Relaxed crystal structures

LiPd2O4 (I41/amd), relaxed in r2SCAN:
{"group": "I4_1/amd", "origin": 2, "cell": {"a": 6.218, "c": 8.269}, "sites": [["Li", "4a", 0, 0.75, 0.125], ["Pd", "8d", 0, 0, 0.5], ["O", "16h", 0, 0.0285, 0.2583]]}

AgCo2O4 (Fd-3m), relaxed in r2SCAN:
{"group": "Fd-3m", "origin": 2, "cell": {"a": 8.314}, "sites": [["Ag", "8a", 0.125, 0.125, 0.125], ["Co", "16d", 0.5, 0.5, 0.5], ["O", "32e", 0.2725, 0.2725, 0.2725]]}

Ag2FeO4 (Fd-3m), relaxed in r2SCAN:
{"group": "Fd-3m", "origin": 2, "cell": {"a": 8.892}, "sites": [["Fe", "8a", 0.125, 0.125, 0.125], ["Ag", "16d", 0.5, 0.5, 0.5], ["O", "32e", 0.2332, 0.2332, 0.2332]]}

LiCu2O4 (Fd-3m), relaxed in r2SCAN:
{"group": "Fd-3m", "origin": 2, "cell": {"a": 8.158}, "sites": [["Li", "8a", 0.125, 0.125, 0.125], ["Cu", "16d", 0.5, 0.5, 0.5], ["O", "32e", 0.2626, 0.2626, 0.2626]]}
